Relaxed crystal structures

MnFe2O4 (Fd-3m), relaxed in r2SCAN:
{"group": "Fd-3m", "origin": 2, "cell": {"a": 8.459}, "sites": [["Mn", "8a", 0.125, 0.125, 0.125], ["Fe", "16d", 0.5, 0.5, 0.5], ["O", "32e", 0.2591, 0.2591, 0.2591]]}

Ni2GeO4 (Fd-3m), relaxed in r2SCAN:
{"group": "Fd-3m", "origin": 2, "cell": {"a": 8.222}, "sites": [["Ni", "16c", 0, 0, 0], ["Ge", "8b", 0.375, 0.375, 0.375], ["O", "32e", 0.2499, 0.2499, 0.2499]]}

Fe2GeO4 (Fd-3m), relaxed in r2SCAN:
{"group": "Fd-3m", "origin": 2, "cell": {"a": 8.383}, "sites": [["Fe", "16c", 0, 0, 0], ["Ge", "8b", 0.375, 0.375, 0.375], ["O", "32e", 0.2526, 0.2526, 0.2526]]}

CoFe2O4 (Fd-3m), relaxed in r2SCAN:
{"group": "Fd-3m", "origin": 2, "cell": {"a": 8.385}, "sites": [["Co", "8a", 0.125, 0.125, 0.125], ["Fe", "16d", 0.5, 0.5, 0.5], ["O", "32e", 0.2582, 0.2582, 0.2582]]}

MnAl2O4 (Fd-3m), relaxed in r2SCAN:
{"group": "Fd-3m", "origin": 2, "cell": {"a": 8.195}, "sites": [["Mn", "8a", 0.125, 0.125, 0.125], ["Al", "16d", 0.5, 0.5, 0.5], ["O", "32e", 0.2663, 0.2663, 0.2663]]}

CoCr2O4 (Fd-3m), relaxed in r2SCAN:
{"group": "Fd-3m", "origin": 2, "cell": {"a": 8.315}, "sites": [["Co", "8a", 0.125, 0.125, 0.125], ["Cr", "16d", 0.5, 0.5, 0.5], ["O", "32e", 0.2614, 0.2614, 0.2614]]}
